Relaxed crystal structures

CaTi2O5 (Pmmn), relaxed in r2SCAN:
{"group": "Pmmn", "origin": 2, "cell": {"a": 3.607, "b": 11.599, "c": 4.902}, "sites": [["Ca", "2a", 0.25, 0.25, 0.1376], ["Ti", "4e", 0.25, 0.5982, 0.394], ["O", "2b", 0.25, 0.75, 0.54], ["O", "4e", 0.25, 0.0757, 0.4676], ["O", "4e", 0.25, 0.6271, 0.0525]]}

CaTi2O5 (Pbam), relaxed in r2SCAN:
{"group": "Pbam", "cell": {"a": 7.559, "b": 8.531, "c": 5.854}, "sites": [["Ca", "4g", 0.1362, 0.3353, 0], ["Ti", "4e", 0, 0, 0.2407], ["Ti", "4h", 0.1152, 0.6424, 0.5], ["O", "4f", 0, 0.5, 0.2871], ["O", "4g", 0.1566, 0.0564, 0], ["O", "4h", 0.1585, 0.0742, 0.5], ["O", "8i", 0.1046, 0.7946, 0.2606]]}
